Relaxed crystal structures

Ca2FeMoO6 (P21/c), relaxed in PBE:
{"group": "P2_1/c", "cell": {"a": 5.425, "b": 5.59, "c": 9.436, "beta": 124.95}, "sites": [["Ca", "4e", 0.2364, 0.0528, 0.7481], ["Fe", "2a", 0, 0, 0], ["Mo", "2d", 0.5, 0, 0.5], ["O", "4e", 0.1664, 0.1977, 0.4563], ["O", "4e", 0.2585, 0.7131, 0.4528], ["O", "4e", 0.3432, 0.0255, 0.2562]]}

FeTaO4 (P2/c), relaxed in PBE:
{"group": "P2/c", "cell": {"a": 5.447, "b": 5.448, "c": 5.805, "beta": 118.1}, "sites": [["Fe", "2f", 0.5, 0.6149, 0.25], ["Ta", "2e", 0, 0.1333, 0.25], ["O", "4g", 0.1976, 0.1238, 0.652], ["O", "4g", 0.2949, 0.3726, 0.3429]]}

Fe2Hf2Ta2O11 (P-1), relaxed in PBE:
{"group": "P-1", "cell": {"a": 3.962, "b": 6.047, "c": 10.05, "alpha": 83.73, "beta": 87.73, "gamma": 71.86}, "sites": [["Fe", "2i", 0.2946, 0.5191, 0.0966], ["Hf", "2i", 0.1475, 0.7276, 0.4476], ["Ta", "2i", 0.0277, 0.9071, 0.8202], ["O", "1a", 0, 0, 0], ["O", "2i", 0.0583, 0.9028, 0.6193], ["O", "2i", 0.1679, 0.7484, 0.2409], ["O", "2i", 0.1694, 0.5675, 0.8929], ["O", "2i", 0.3096, 0.3662, 0.5322], ["O", "2i", 0.4469, 0.1461, 0.1802]]}

Fe2Hf3Ta2O13 (C2/m), relaxed in PBE:
{"group": "C2/m", "cell": {"a": 10.801, "b": 3.957, "c": 13.082, "beta": 105.57}, "sites": [["Hf", "2a", 0, 0, 0], ["Fe", "4i", 0.3081, 0, 0.0822], ["Ta", "4i", 0.2406, 0, 0.294], ["Hf", "4i", 0.5517, 0, 0.3929], ["O", "2b", 0, 0.5, 0], ["O", "4i", 0.1581, 0, 0.9336], ["O", "4i", 0.1432, 0, 0.1525], ["O", "4i", 0.4007, 0, 0.2562], ["O", "4i", 0.7132, 0, 0.317], ["O", "4i", 0.098, 0, 0.3772], ["O", "4i", 0.382, 0, 0.4445]]}

Fe2Hf3Ta2O13 (Cm), relaxed in PBE:
{"group": "Cm", "cell": {"a": 11.099, "b": 3.924, "c": 13.213, "beta": 108.91}, "sites": [["Fe", "2a", 0, 0, 0], ["Fe", "2a", 0.3959, 0, 0.8242], ["Hf", "2a", 0.1561, 0, 0.5212], ["Hf", "2a", 0.236, 0, 0.2984], ["Hf", "2a", 0.9263, 0, 0.214], ["Ta", "2a", 0.4658, 0, 0.6111], ["Ta", "2a", 0.7031, 0, 0.9119], ["O", "2a", 0.0788, 0, 0.3593], ["O", "2a", 0.0835, 0, 0.1628], ["O", "2a", 0.199, 0, 0.899], ["O", "2a", 0.3155, 0, 0.6586], ["O", "2a", 0.3177, 0, 0.4702], ["O", "2a", 0.384, 0, 0.2271], ["O", "2a", 0.5514, 0, 0.9649], ["O", "2a", 0.5615, 0, 0.7585], ["O", "2a", 0.6102, 0, 0.5399], ["O", "2a", 0.7833, 0, 0.2954], ["O", "2a", 0.8295, 0, 0.0512], ["O", "2a", 0.8477, 0, 0.8486], ["O", "2a", 0.9962, 0, 0.5915]]}

Fe2Hf3Ta2O13 (P1), relaxed in PBE:
{"group": "P1", "cell": {"a": 4.005, "b": 8.22, "c": 9.078, "alpha": 102.08, "beta": 102.72, "gamma": 104.08}, "sites": [["Fe", "1a", 0, 0, 0], ["Fe", "1a", 0.2531, 0.7688, 0.7502], ["Hf", "1a", 0.3519, 0.4506, 0.263], ["Hf", "1a", 0.5095, 0.8492, 0.1878], ["Hf", "1a", 0.9077, 0.3151, 0.5095], ["Ta", "1a", 0.0711, 0.3853, 0.8858], ["Ta", "1a", 0.7279, 0.9195, 0.5721], ["O", "1a", 0.0251, 0.8878, 0.1803], ["O", "1a", 0.1027, 0.5172, 0.7204], ["O", "1a", 0.1363, 0.2528, 0.0509], ["O", "1a", 0.2365, 0.9155, 0.5845], ["O", "1a", 0.3171, 0.5827, 0.0832], ["O", "1a", 0.4005, 0.349, 0.4638], ["O", "1a", 0.4413, 0.9145, 0.9803], ["O", "1a", 0.5417, 0.7163, 0.3857], ["O", "1a", 0.6129, 0.3871, 0.8856], ["O", "1a", 0.7185, 0.0521, 0.4013], ["O", "1a", 0.8036, 0.8539, 0.7686], ["O", "1a", 0.857, 0.4173, 0.3088], ["O", "1a", 0.9208, 0.1812, 0.6944]]}

Fe2Zr3Ta2O13 (Cm), relaxed in PBE:
{"group": "Cm", "cell": {"a": 11.148, "b": 3.923, "c": 13.281, "beta": 109.14}, "sites": [["Fe", "2a", 0, 0, 0], ["Fe", "2a", 0.3967, 0, 0.8244], ["Zr", "2a", 0.1551, 0, 0.5217], ["Zr", "2a", 0.2367, 0, 0.2993], ["Zr", "2a", 0.9265, 0, 0.2127], ["Ta", "2a", 0.4643, 0, 0.6118], ["Ta", "2a", 0.7028, 0, 0.9108], ["O", "2a", 0.0792, 0, 0.3595], ["O", "2a", 0.0845, 0, 0.163], ["O", "2a", 0.1988, 0, 0.8986], ["O", "2a", 0.3149, 0, 0.6594], ["O", "2a", 0.3175, 0, 0.4719], ["O", "2a", 0.3824, 0, 0.2249], ["O", "2a", 0.5525, 0, 0.965], ["O", "2a", 0.5606, 0, 0.7593], ["O", "2a", 0.6073, 0, 0.5408], ["O", "2a", 0.7864, 0, 0.2978], ["O", "2a", 0.8305, 0, 0.0495], ["O", "2a", 0.8476, 0, 0.8487], ["O", "2a", 0.9941, 0, 0.5932]]}
